Relaxed structures: RbAgBr2

In RbAgBr2, every Br atom was replaced by Cl or I. Each began in the structure of RbAgBr2, and the atoms and the lattice relaxed within its symmetry.

RbAgCl2 (P-3m1), held on the lattice of RbAgBr2, relaxed in PBE (GPAW):
{"group": "P-3m1", "cell": {"a": 4.43, "c": 7.646}, "sites": [["Ag", "1b", 0, 0, 0.5], ["Cl", "2d", "1/3", "2/3", 0.7027], ["Rb", "1a", 0, 0, 0]]}
